Relaxed point defects in RbTe2Ac6P5 (R-3m)

Each is one defect in a periodic cell, named by the atoms that it adds and removes. Nearby atoms may have rearranged, and its site needn't be the most stable one. Unless it was free, the lattice is the bulk crystal's, which may come from another functional.

One P vacancy (Ac42P34Rb7Te14, charge +2, atomic moments summing to 0.2 μB), relaxed in r2SCAN:
97
Lattice="9.081 7.8644 0 11.3512 -3.9322 0 2.2702 6.5536 -27.0215" pbc="T T T"
Te 4.544 5.245 -24.482
Te 9.079 5.241 -24.487
Te 13.617 5.245 -24.483
Te 6.812 9.181 -24.486
Te 11.354 9.17 -24.484
Te 15.892 9.174 -24.488
Te 20.432 9.169 -24.483
Ac 6.81 3.925 -22.511
Ac 11.347 3.927 -22.518
Ac 15.891 3.936 -22.516
Ac 9.079 7.862 -22.524
Ac 13.626 7.865 -22.509
Ac 18.156 7.867 -22.51
Ac 11.355 11.792 -22.517
P 9.083 2.621 -20.682
P 13.624 2.621 -20.669
P 6.81 6.553 -20.677
P 11.354 6.552 -20.675
P 15.89 6.551 -20.682
P 9.083 10.486 -20.673
P 13.621 10.486 -20.68
Ac 11.344 1.307 -18.933
Ac 4.542 5.238 -18.934
Ac 9.076 5.249 -18.922
Ac 13.62 5.246 -18.936
Ac 18.17 5.24 -18.925
Ac 11.343 9.167 -18.927
Ac 15.891 9.174 -18.897
P 2.276 3.938 -17.09
P 6.811 3.907 -17.056
P 11.35 3.922 -17.09
P 15.888 3.933 -17.084
P 9.08 7.864 -17.098
P 18.145 7.876 -17.053
P 13.645 7.874 -17.047
Ac 4.429 2.684 -15.395
Ac 9.188 2.684 -15.389
Ac 15.89 6.427 -15.392
Ac 13.622 2.618 -15.307
Ac 6.825 6.531 -15.314
Ac 20.406 6.549 -15.314
Ac 11.36 6.576 -15.316
P 11.323 1.316 -13.517
P 4.549 5.215 -13.518
P 9.066 5.219 -13.511
P 13.638 5.264 -13.522
P 18.155 5.269 -13.514
P 11.381 9.167 -13.514
Ac 2.298 3.934 -11.717
Ac 11.344 3.908 -11.716
Ac 15.879 3.953 -11.717
Ac 9.082 7.866 -11.726
Ac 6.814 4.057 -11.639
Ac 13.516 7.8 -11.643
Ac 18.275 7.799 -11.636
P 4.559 2.607 -9.979
P 9.059 2.61 -9.986
P 15.893 6.577 -9.975
P 13.624 2.62 -9.935
P 20.428 6.545 -9.942
P 6.817 6.551 -9.947
P 11.354 6.562 -9.941
Ac 6.813 1.31 -8.134
Ac 11.361 1.318 -8.105
Ac 4.534 5.244 -8.108
Ac 9.084 5.237 -8.096
Ac 13.627 5.234 -8.11
Ac 18.161 5.246 -8.098
Ac 11.36 9.177 -8.099
P 9.083 -0.002 -6.352
P 13.622 -0.002 -6.358
P 11.349 3.932 -6.357
P 15.894 3.93 -6.355
P 9.08 7.863 -6.363
P 6.814 3.935 -6.349
P 13.621 7.862 -6.35
Ac 11.348 -1.309 -4.516
Ac 4.548 2.617 -4.522
Ac 9.077 2.619 -4.522
Ac 13.625 2.621 -4.507
Ac 6.813 6.549 -4.516
Ac 11.357 6.558 -4.515
Ac 15.894 6.557 -4.523
Te 2.27 1.317 -2.55
Te 6.812 1.304 -2.545
Te 11.349 1.313 -2.548
Te 15.893 1.302 -2.545
Te 9.086 5.239 -2.549
Te 13.623 5.242 -2.547
Te 18.159 5.24 -2.549
Rb 4.539 0.003 -0.006
Rb 9.084 -0.004 -0.006
Rb 13.618 -0.002 -0.005
Rb 6.815 3.93 -0.006
Rb 11.35 3.936 -0.004
Rb 15.894 3.928 -0.006
Rb 9.081 7.863 -0.006

One Te vacancy (Ac42P35Rb7Te13, charge +2), loosely relaxed in r2SCAN:
97
Lattice="9.081 7.8644 0 11.3512 -3.9322 0 2.2702 6.5536 -27.0215" pbc="T T T"
Te 4.6 5.167 -24.497
Te 9.009 5.151 -24.495
Te 13.653 5.331 -24.496
Te 11.465 9.162 -24.494
Te 20.339 9.158 -24.493
Te 6.766 9.283 -24.496
Ac 11.349 3.906 -22.502
Ac 15.875 3.947 -22.503
Ac 9.083 7.863 -22.546
Ac 11.38 11.804 -22.501
Ac 6.811 4.057 -22.327
Ac 13.515 7.799 -22.327
Ac 18.275 7.8 -22.324
P 9.061 2.611 -20.731
P 13.62 2.62 -20.721
P 6.823 6.555 -20.715
P 11.34 6.562 -20.715
P 15.893 6.57 -20.729
P 9.077 10.468 -20.713
P 13.634 10.469 -20.728
Ac 11.378 1.323 -18.835
Ac 9.095 5.247 -18.831
Ac 13.628 5.219 -18.839
Ac 18.167 5.234 -18.831
Ac 4.523 5.254 -18.84
Ac 11.348 9.18 -18.832
Ac 15.898 9.176 -18.839
P 2.272 3.929 -17.12
P 6.808 3.941 -17.119
P 11.351 3.93 -17.12
P 15.893 3.931 -17.118
P 9.08 7.862 -17.121
P 13.614 7.856 -17.118
P 18.171 7.859 -17.12
Ac 4.549 2.618 -15.267
Ac 9.081 2.622 -15.27
Ac 13.626 2.622 -15.253
Ac 6.818 6.553 -15.26
Ac 11.358 6.557 -15.26
Ac 15.9 6.558 -15.268
Ac 20.435 6.555 -15.261
P 11.348 1.309 -13.53
P 4.54 5.241 -13.53
P 9.081 5.24 -13.526
P 13.623 5.242 -13.53
P 18.162 5.242 -13.523
P 11.35 9.174 -13.526
P 15.892 9.173 -13.525
Ac 2.274 3.934 -11.697
Ac 6.815 3.932 -11.693
Ac 11.356 3.933 -11.697
Ac 15.894 3.933 -11.695
Ac 9.086 7.863 -11.695
Ac 13.625 7.866 -11.695
Ac 18.165 7.867 -11.693
P 4.537 2.621 -9.937
P 9.082 2.621 -9.938
P 13.619 2.619 -9.937
P 20.432 6.549 -9.939
P 6.809 6.554 -9.939
P 11.35 6.552 -9.937
P 15.889 6.552 -9.939
Ac 6.813 1.311 -8.127
Ac 11.353 1.306 -8.13
Ac 4.545 5.246 -8.13
Ac 9.079 5.243 -8.129
Ac 13.621 5.245 -8.129
Ac 18.163 5.247 -8.128
Ac 11.354 9.175 -8.128
P 9.079 7.863 -6.351
P 9.079 0.001 -6.343
P 13.628 0.004 -6.347
P 6.806 3.93 -6.343
P 11.348 3.922 -6.347
P 15.882 3.935 -6.346
P 13.621 7.862 -6.344
Ac 11.363 -1.307 -4.561
Ac 11.347 6.54 -4.56
Ac 6.8 6.563 -4.561
Ac 4.542 2.616 -4.544
Ac 9.075 2.621 -4.544
Ac 13.621 2.622 -4.542
Ac 15.891 6.557 -4.545
Te 2.266 1.282 -2.555
Te 9.053 5.258 -2.557
Te 18.184 5.255 -2.556
Te 6.806 1.305 -2.542
Te 11.347 1.308 -2.532
Te 15.891 1.305 -2.529
Te 13.621 5.242 -2.528
Rb 13.613 -0.089 -0.118
Rb 11.272 3.982 -0.12
Rb 15.969 3.969 -0.117
Rb 4.542 0.027 -0.027
Rb 9.054 -0.012 -0.027
Rb 6.834 3.914 -0.024
Rb 9.079 7.863 0.002

One Rb vacancy (Ac42P35Rb6Te14, charge -1), relaxed in r2SCAN:
97
Lattice="9.081 7.8644 0 11.3512 -3.9322 0 2.2702 6.5536 -27.0215" pbc="T T T"
Te 9.072 5.251 -24.482
Te 6.824 9.19 -24.482
Te 11.353 9.162 -24.483
Te 15.893 9.176 -24.51
Te 13.621 5.221 -24.439
Te 4.519 5.252 -24.439
Te 20.453 9.186 -24.439
Ac 6.803 3.928 -22.495
Ac 11.354 3.93 -22.49
Ac 15.89 3.93 -22.489
Ac 9.08 7.864 -22.492
Ac 13.628 7.859 -22.497
Ac 18.163 7.874 -22.494
Ac 11.352 11.798 -22.489
P 9.076 2.624 -20.66
P 13.621 2.623 -20.653
P 6.823 6.557 -20.664
P 11.347 6.563 -20.666
P 15.896 6.559 -20.658
P 9.079 10.477 -20.668
P 13.624 10.479 -20.658
Ac 11.35 1.306 -18.887
Ac 4.543 5.243 -18.889
Ac 9.081 5.241 -18.884
Ac 13.619 5.245 -18.883
Ac 18.163 5.245 -18.886
Ac 11.348 9.176 -18.882
Ac 15.893 9.176 -18.88
P 2.273 3.937 -17.082
P 6.809 3.935 -17.077
P 11.352 3.928 -17.082
P 15.893 3.932 -17.084
P 9.08 7.864 -17.078
P 13.621 7.865 -17.079
P 18.166 7.864 -17.076
Ac 4.538 2.621 -15.299
Ac 9.08 2.624 -15.301
Ac 13.623 2.624 -15.297
Ac 6.81 6.555 -15.299
Ac 11.351 6.554 -15.304
Ac 15.889 6.552 -15.301
Ac 20.436 6.552 -15.301
P 6.812 1.311 -13.512
P 11.349 1.311 -13.512
P 4.541 5.242 -13.51
P 9.082 5.244 -13.511
P 13.62 5.245 -13.509
P 18.162 5.247 -13.511
P 11.352 9.173 -13.508
Ac 2.269 3.934 -11.722
Ac 6.812 3.933 -11.722
Ac 11.351 3.932 -11.719
Ac 15.892 3.933 -11.723
Ac 9.078 7.864 -11.722
Ac 13.624 7.867 -11.721
Ac 18.162 7.865 -11.718
P 4.537 2.624 -9.944
P 9.081 2.625 -9.941
P 13.622 2.623 -9.945
P 6.809 6.553 -9.937
P 11.352 6.559 -9.939
P 15.889 6.552 -9.944
P 20.433 6.551 -9.94
Ac 6.81 1.311 -8.143
Ac 11.353 1.311 -8.141
Ac 4.537 5.243 -8.136
Ac 9.084 5.243 -8.136
Ac 13.622 5.244 -8.135
Ac 18.159 5.247 -8.137
Ac 11.353 9.181 -8.133
P 9.077 0.009 -6.361
P 13.622 0.011 -6.355
P 6.805 3.928 -6.365
P 11.356 3.924 -6.356
P 15.883 3.931 -6.358
P 9.079 7.867 -6.368
P 13.627 7.864 -6.361
Ac 11.352 -1.311 -4.532
Ac 4.538 2.615 -4.527
Ac 9.074 2.632 -4.525
Ac 13.623 2.625 -4.53
Ac 6.812 6.555 -4.532
Ac 11.347 6.557 -4.534
Ac 15.898 6.558 -4.527
Te 2.249 1.3 -2.582
Te 18.182 5.232 -2.584
Te 9.082 5.268 -2.583
Te 6.811 1.311 -2.512
Te 11.347 1.322 -2.539
Te 15.879 1.299 -2.537
Te 13.631 5.24 -2.538
Rb 9.134 -0.104 -0.001
Rb 13.558 -0.095 -0.001
Rb 4.426 0.009 -0.003
Rb 16.006 3.925 0.001
Rb 6.873 4.03 0.002
Rb 11.297 4.04 0.001

One Ac vacancy (Ac41P35Rb7Te14, charge -3), loosely relaxed in r2SCAN:
97
Lattice="9.081 7.8644 0 11.3512 -3.9322 0 2.2702 6.5536 -27.0215" pbc="T T T"
Rb 2.271 6.554 -27.014
Rb 6.812 6.556 -27.013
Rb 11.353 6.553 -27.013
Rb 15.887 6.554 -27.014
Rb 9.079 10.483 -27.011
Rb 13.622 10.491 -27.01
Rb 18.164 10.478 -27.011
Te 9.086 5.231 -24.509
Te 13.611 5.236 -24.503
Te 4.538 5.253 -24.503
Te 6.8 9.177 -24.504
Te 11.359 9.186 -24.507
Te 15.892 9.173 -24.514
Te 20.443 9.17 -24.506
Ac 6.806 3.929 -22.466
Ac 11.347 3.924 -22.462
Ac 15.89 3.939 -22.462
Ac 9.083 7.862 -22.487
Ac 13.628 7.858 -22.468
Ac 18.168 7.871 -22.465
Ac 11.361 11.795 -22.462
P 9.071 2.604 -20.718
P 13.618 2.621 -20.692
P 11.352 6.537 -20.739
P 6.794 6.557 -20.739
P 15.882 6.57 -20.711
P 9.09 10.495 -20.743
P 13.638 10.481 -20.717
Ac 9.06 5.252 -18.88
Ac 18.186 5.254 -18.88
Ac 11.354 9.151 -18.877
Ac 15.895 9.177 -18.871
Ac 11.406 1.342 -18.783
Ac 13.627 5.181 -18.792
Ac 4.485 5.275 -18.792
P 11.212 4.016 -17.208
P 16.033 4.004 -17.207
P 11.348 11.635 -17.207
P 6.775 3.928 -17.097
P 13.645 7.836 -17.097
P 9.081 7.865 -17.082
P 18.173 7.893 -17.097
Ac 9.15 2.617 -15.31
Ac 4.504 2.686 -15.307
Ac 11.38 6.485 -15.319
Ac 15.85 6.496 -15.307
Ac 6.743 6.566 -15.318
Ac 20.476 6.605 -15.321
P 9.115 5.247 -13.508
P 18.154 5.215 -13.506
P 11.326 9.199 -13.507
P 15.895 9.173 -13.526
P 11.208 1.235 -13.401
P 4.682 5.157 -13.403
P 13.625 5.407 -13.4
Ac 13.615 0.063 -11.835
Ac 11.406 3.898 -11.836
Ac 15.834 3.897 -11.843
Ac 9.075 7.86 -11.753
Ac 6.833 3.919 -11.743
Ac 18.133 7.849 -11.743
Ac 13.616 7.893 -11.746
P 4.54 2.635 -9.872
P 9.098 2.619 -9.874
P 13.623 2.621 -9.918
P 15.886 6.541 -9.869
P 20.444 6.537 -9.902
P 6.821 6.568 -9.893
P 11.337 6.556 -9.897
Ac 6.807 1.308 -8.158
Ac 11.348 1.3 -8.175
Ac 4.542 5.246 -8.175
Ac 9.084 5.24 -8.178
Ac 13.611 5.246 -8.173
Ac 18.155 5.237 -8.176
Ac 11.345 9.179 -8.173
P 9.09 -0.002 -6.309
P 13.624 0.006 -6.318
P 6.812 3.936 -6.309
P 11.358 3.93 -6.315
P 15.889 3.93 -6.318
P 9.084 7.865 -6.302
P 13.621 7.861 -6.311
Ac 11.35 -1.315 -4.556
Ac 4.541 2.62 -4.556
Ac 9.077 2.619 -4.557
Ac 13.621 2.62 -4.551
Ac 6.812 6.553 -4.558
Ac 11.347 6.557 -4.555
Ac 15.888 6.553 -4.556
Te 2.272 1.312 -2.532
Te 6.814 1.304 -2.533
Te 11.349 1.309 -2.535
Te 15.896 1.304 -2.535
Te 9.082 5.239 -2.536
Te 13.621 5.242 -2.534
Te 18.163 5.24 -2.538

One Ac vacancy (Ac41P35Rb7Te14, charge -2, atomic moments summing to 0.5 μB), relaxed in r2SCAN:
97
Lattice="9.081 7.8644 0 11.3512 -3.9322 0 2.2702 6.5536 -27.0215" pbc="T T T"
Te 9.083 5.236 -24.49
Te 13.612 5.237 -24.482
Te 4.54 5.251 -24.48
Te 6.805 9.177 -24.485
Te 11.361 9.185 -24.489
Te 15.892 9.173 -24.495
Te 20.445 9.171 -24.485
Ac 6.807 3.925 -22.465
Ac 11.347 3.924 -22.462
Ac 15.89 3.94 -22.464
Ac 9.085 7.863 -22.493
Ac 13.631 7.859 -22.466
Ac 18.166 7.874 -22.465
Ac 11.361 11.796 -22.461
P 9.074 2.609 -20.708
P 13.621 2.621 -20.678
P 11.349 6.542 -20.727
P 6.8 6.558 -20.723
P 15.887 6.565 -20.704
P 9.088 10.489 -20.728
P 13.636 10.482 -20.71
Ac 9.055 5.253 -18.886
Ac 18.19 5.261 -18.885
Ac 11.359 9.148 -18.881
Ac 15.896 9.176 -18.876
Ac 11.394 1.331 -18.796
Ac 13.627 5.201 -18.81
Ac 4.496 5.259 -18.803
P 11.215 4.012 -17.203
P 16.03 4.004 -17.203
P 11.348 11.638 -17.202
P 6.781 3.928 -17.098
P 13.644 7.838 -17.096
P 9.08 7.864 -17.089
P 18.171 7.89 -17.096
Ac 9.126 2.614 -15.302
Ac 4.514 2.671 -15.306
Ac 11.375 6.504 -15.314
Ac 15.856 6.515 -15.3
Ac 6.765 6.56 -15.316
Ac 20.465 6.589 -15.32
P 9.114 5.246 -13.512
P 18.152 5.215 -13.511
P 11.328 9.2 -13.513
P 15.89 9.174 -13.522
P 11.211 1.236 -13.41
P 4.678 5.161 -13.411
P 13.624 5.403 -13.408
Ac 13.615 0.048 -11.813
Ac 11.399 3.909 -11.819
Ac 15.842 3.904 -11.825
Ac 6.837 3.919 -11.735
Ac 18.129 7.845 -11.734
Ac 9.076 7.861 -11.742
Ac 13.613 7.893 -11.734
P 4.539 2.633 -9.889
P 9.095 2.619 -9.89
P 13.622 2.621 -9.932
P 15.888 6.544 -9.885
P 20.438 6.543 -9.911
P 6.817 6.563 -9.904
P 11.339 6.554 -9.905
Ac 6.805 1.308 -8.152
Ac 11.35 1.301 -8.165
Ac 4.54 5.247 -8.166
Ac 9.085 5.244 -8.17
Ac 13.611 5.243 -8.165
Ac 18.156 5.232 -8.169
Ac 11.341 9.178 -8.168
P 9.087 -0.001 -6.321
P 13.623 0.004 -6.329
P 6.812 3.933 -6.322
P 11.357 3.93 -6.327
P 15.889 3.93 -6.33
P 9.084 7.865 -6.313
P 13.622 7.862 -6.323
Ac 11.349 -1.313 -4.555
Ac 4.538 2.623 -4.554
Ac 9.081 2.62 -4.555
Ac 13.62 2.62 -4.551
Ac 15.888 6.55 -4.554
Ac 6.812 6.552 -4.556
Ac 11.347 6.554 -4.553
Te 2.273 1.31 -2.542
Te 6.811 1.305 -2.548
Te 11.352 1.31 -2.543
Te 15.894 1.305 -2.543
Te 9.082 5.24 -2.542
Te 13.621 5.241 -2.541
Te 18.164 5.241 -2.545
Rb 0.001 0 -0.004
Rb 4.542 0.002 -0.001
Rb 9.085 0 -0.002
Rb 13.616 0.001 -0.004
Rb 6.808 3.93 0
Rb 11.353 3.938 -0.002
Rb 15.895 3.925 -0.002

One interstitial P atom (Ac42P36Rb7Te14, charge +1), loosely relaxed in r2SCAN:
99
Lattice="9.081 7.8644 0 11.3512 -3.9322 0 2.2702 6.5536 -27.0215" pbc="T T T"
Te 4.525 5.22 -24.487
Te 9.077 5.224 -24.481
Te 13.607 5.218 -24.488
Te 6.806 9.14 -24.489
Te 11.336 9.159 -24.486
Te 15.881 9.156 -24.495
Te 20.432 9.154 -24.489
Ac 6.799 3.906 -22.513
Ac 11.343 3.899 -22.506
Ac 15.875 3.902 -22.513
Ac 9.073 7.838 -22.504
Ac 13.611 7.839 -22.514
Ac 18.152 7.831 -22.52
Ac 11.338 11.768 -22.484
P 9.087 2.583 -20.687
P 6.782 6.519 -20.687
P 11.355 6.531 -20.694
P 15.876 6.522 -20.716
P 9.081 10.469 -20.659
P 13.583 10.478 -20.669
P 13.61 2.557 -20.634
Ac 11.279 1.291 -18.899
Ac 4.591 5.23 -18.899
Ac 9.096 5.221 -18.917
Ac 13.627 5.196 -18.894
Ac 18.118 5.206 -18.928
Ac 11.338 9.083 -18.899
Ac 15.869 9.142 -18.945
P 6.876 3.949 -17.159
P 18.055 7.882 -17.151
P 11.383 3.901 -17.096
P 15.868 3.894 -17.084
P 9.04 7.832 -17.138
P 13.627 7.836 -17.121
P 11.329 11.617 -16.915
Ac 11.343 6.509 -15.356
Ac 20.048 6.456 -15.372
Ac 4.896 2.551 -15.341
Ac 9.132 2.627 -15.284
Ac 6.803 6.521 -15.288
Ac 15.834 6.51 -15.296
Ac 13.623 2.61 -15.199
P 2.231 3.402 -14.711
P 11.364 9.261 -13.745
P 6.878 1.28 -13.468
P 18.078 5.247 -13.455
P 9.098 5.304 -13.531
P 13.592 5.267 -13.503
P 11.212 1.438 -13.448
P 4.704 5.343 -13.426
Ac 9.106 0.034 -11.667
Ac 13.637 0.104 -11.733
Ac 15.89 3.944 -11.674
Ac 6.848 3.968 -11.686
Ac 11.328 3.976 -11.691
Ac 9.028 7.881 -11.692
Ac 13.681 7.884 -11.683
P 4.54 2.662 -9.952
P 11.349 6.64 -9.97
P 9.092 2.665 -9.875
P 13.615 2.657 -9.913
P 6.843 6.606 -9.899
P 15.884 6.605 -9.916
P 20.47 6.579 -9.949
Ac 11.361 1.338 -8.111
Ac 6.821 1.35 -8.111
Ac 4.548 5.273 -8.115
Ac 9.095 5.277 -8.108
Ac 13.631 5.279 -8.108
Ac 18.175 5.285 -8.109
Ac 11.366 9.222 -8.13
P 9.092 0.032 -6.329
P 13.634 0.037 -6.331
P 6.818 3.971 -6.333
P 11.369 3.972 -6.334
P 15.899 3.968 -6.341
P 9.096 7.903 -6.329
P 13.63 7.9 -6.333
Ac 11.363 -1.282 -4.522
Ac 9.095 2.65 -4.523
Ac 4.549 2.651 -4.52
Ac 13.635 2.652 -4.52
Ac 6.823 6.586 -4.525
Ac 11.365 6.589 -4.523
Ac 15.902 6.582 -4.524
Te 2.277 1.34 -2.527
Te 6.821 1.336 -2.534
Te 11.364 1.335 -2.532
Te 15.901 1.339 -2.535
Te 9.092 5.267 -2.541
Te 13.633 5.266 -2.533
Te 18.173 5.268 -2.531
Rb 4.546 -0.002 -0.004
Rb 9.083 0.003 -0.01
Rb 13.625 0.008 -0.01
Rb 6.81 3.935 -0.007
Rb 11.349 3.937 -0.008
Rb 15.895 3.938 -0.007
Rb 9.082 7.865 -0.013

One interstitial P atom (Ac42P36Rb7Te14, charge +3), loosely relaxed in r2SCAN:
99
Lattice="9.081 7.8644 0 11.3512 -3.9322 0 2.2702 6.5536 -27.0215" pbc="T T T"
Te 4.516 5.219 -24.494
Te 9.068 5.23 -24.476
Te 13.593 5.235 -24.489
Te 6.797 9.156 -24.486
Te 11.329 9.176 -24.487
Te 15.871 9.164 -24.494
Te 20.423 9.163 -24.486
Ac 6.779 3.915 -22.538
Ac 11.335 3.909 -22.522
Ac 15.856 3.91 -22.545
Ac 9.067 7.854 -22.53
Ac 13.593 7.856 -22.534
Ac 18.141 7.85 -22.538
Ac 11.326 11.788 -22.492
P 9.066 2.59 -20.69
P 6.769 6.517 -20.684
P 11.341 6.545 -20.676
P 15.854 6.535 -20.711
P 13.606 2.584 -20.615
P 9.076 10.485 -20.642
P 13.559 10.503 -20.636
Ac 9.071 5.192 -18.958
Ac 18.092 5.217 -19.008
Ac 15.824 9.166 -18.957
Ac 11.26 1.319 -18.926
Ac 13.61 5.235 -18.923
Ac 4.58 5.262 -18.933
Ac 11.31 9.093 -18.923
P 9.04 7.742 -17.184
P 18.029 7.895 -17.17
P 6.833 3.907 -17.107
P 11.375 3.92 -17.067
P 15.917 3.933 -17.097
P 13.587 7.896 -17.071
P 2.096 3.848 -16.807
Ac 19.931 6.26 -15.537
Ac 9.083 2.617 -15.369
Ac 11.318 6.521 -15.378
Ac 4.71 2.645 -15.269
Ac 13.749 2.77 -15.265
Ac 6.808 6.486 -15.299
Ac 15.808 6.58 -15.318
P 1.867 3.696 -14.569
P 11.541 0.983 -13.726
P 11.152 9.483 -13.724
P 6.881 1.32 -13.506
P 9.156 5.226 -13.528
P 18.061 5.208 -13.475
P 13.587 5.322 -13.5
P 4.696 5.329 -13.443
Ac 6.897 3.956 -11.672
Ac 18.182 7.812 -11.661
Ac 9.021 7.886 -11.679
Ac 15.914 3.933 -11.649
Ac 2.421 4.02 -11.551
Ac 11.397 4.051 -11.639
Ac 13.737 7.89 -11.633
P 9.163 2.615 -9.985
P 11.386 6.612 -9.998
P 20.482 6.564 -9.952
P 4.602 2.628 -9.92
P 13.633 2.666 -9.905
P 6.856 6.59 -9.909
P 15.921 6.596 -9.935
Ac 6.867 1.333 -8.073
Ac 11.38 1.326 -8.091
Ac 4.591 5.271 -8.057
Ac 9.114 5.263 -8.085
Ac 13.656 5.271 -8.06
Ac 18.209 5.265 -8.075
Ac 11.386 9.199 -8.084
P 9.112 0.016 -6.331
P 13.656 0.017 -6.345
P 6.853 3.953 -6.35
P 11.379 3.956 -6.345
P 15.92 3.958 -6.343
P 9.117 7.875 -6.343
P 13.655 7.887 -6.344
Ac 11.384 -1.297 -4.501
Ac 4.565 2.637 -4.498
Ac 9.111 2.638 -4.497
Ac 13.647 2.636 -4.498
Ac 6.843 6.571 -4.494
Ac 11.38 6.569 -4.499
Ac 15.918 6.572 -4.492
Te 2.294 1.322 -2.529
Te 6.834 1.328 -2.53
Te 11.374 1.322 -2.532
Te 15.915 1.323 -2.534
Te 9.104 5.258 -2.531
Te 13.643 5.251 -2.527
Te 18.187 5.258 -2.533
Rb 0.003 0.001 -0.008
Rb 4.546 -0.005 -0.002
Rb 9.08 0.008 -0.005
Rb 13.629 -0.001 -0.008
Rb 6.813 3.938 -0.003
Rb 11.347 3.935 -0.006
Rb 15.899 3.935 -0.005

One interstitial P atom (Ac42P36Rb7Te14, charge -1), loosely relaxed in r2SCAN:
99
Lattice="9.081 7.8644 0 11.3512 -3.9322 0 2.2702 6.5536 -27.0215" pbc="T T T"
Rb 9.013 10.457 -26.985
Rb 13.585 10.525 -26.985
Te 8.72 5.469 -24.718
Te 13.555 5.327 -24.582
Te 20.338 9.197 -24.572
Te 4.402 5.306 -24.469
Te 15.849 9.241 -24.492
Te 6.637 9.208 -24.432
Te 11.295 9.294 -24.435
Ac 10.967 4.18 -22.911
Ac 6.686 3.976 -22.461
Ac 13.566 7.902 -22.497
Ac 18.12 7.924 -22.49
Ac 8.984 7.974 -22.481
Ac 15.719 3.934 -22.403
Ac 11.275 11.928 -22.391
P 12.754 3.114 -21.173
P 8.929 2.67 -20.756
P 11.26 6.67 -20.763
P 15.865 6.533 -20.672
P 9.05 10.556 -20.671
P 6.887 6.557 -20.648
P 13.646 10.434 -20.648
P 14.268 2.28 -20.11
Ac 9.174 5.229 -18.952
Ac 11.436 1.359 -18.929
Ac 13.618 5.192 -18.938
Ac 18.175 5.217 -18.877
Ac 15.954 9.135 -18.895
Ac 11.384 9.172 -18.886
Ac 4.868 5.053 -18.666
P 11.418 3.911 -17.083
P 9.124 7.832 -17.081
P 13.647 7.818 -17.094
P 18.23 7.849 -17.092
P 6.992 3.831 -16.963
P 2.346 3.854 -16.99
P 16.016 3.915 -16.986
Ac 9.176 2.565 -15.275
Ac 13.707 2.587 -15.33
Ac 6.893 6.543 -15.266
Ac 11.394 6.522 -15.31
Ac 15.937 6.516 -15.326
Ac 13.668 10.41 -15.273
Ac 9.135 10.458 -15.323
P 11.427 1.273 -13.482
P 4.601 5.2 -13.487
P 9.154 5.212 -13.469
P 13.67 5.214 -13.496
P 18.226 5.221 -13.459
P 11.404 9.125 -13.473
P 15.955 9.127 -13.467
Ac 2.318 3.898 -11.723
Ac 6.854 3.898 -11.722
Ac 11.403 3.899 -11.721
Ac 15.93 3.897 -11.736
Ac 9.124 7.835 -11.718
Ac 13.664 7.824 -11.718
Ac 18.209 7.83 -11.719
P 4.58 2.593 -9.909
P 9.122 2.601 -9.908
P 13.663 2.597 -9.907
P 6.845 6.529 -9.911
P 11.393 6.524 -9.902
P 15.931 6.518 -9.909
P 20.474 6.526 -9.904
Ac 6.836 1.286 -8.145
Ac 11.371 1.285 -8.144
Ac 4.569 5.22 -8.141
Ac 9.103 5.221 -8.144
Ac 13.647 5.221 -8.136
Ac 18.186 5.217 -8.137
Ac 11.372 9.149 -8.141
P 9.089 -0.01 -6.337
P 13.639 -0.009 -6.339
P 6.83 3.917 -6.332
P 11.37 3.914 -6.33
P 15.912 3.914 -6.33
P 9.096 7.846 -6.335
P 13.639 7.85 -6.332
Ac 11.335 -1.309 -4.569
Ac 4.54 2.613 -4.557
Ac 11.346 6.544 -4.55
Ac 9.082 2.612 -4.544
Ac 13.632 2.61 -4.542
Ac 6.821 6.544 -4.54
Ac 15.891 6.541 -4.549
Te 2.221 1.336 -2.592
Te 6.792 1.302 -2.56
Te 11.348 1.312 -2.555
Te 15.897 1.297 -2.55
Te 13.609 5.246 -2.555
Te 18.157 5.249 -2.553
Te 9.078 5.228 -2.538
Rb 4.318 0.121 -0.09
Rb 11.301 -3.912 -0.008
Rb 9.021 0.087 -0.021
Rb 13.598 0.053 -0.005
Rb 15.831 3.963 -0.034
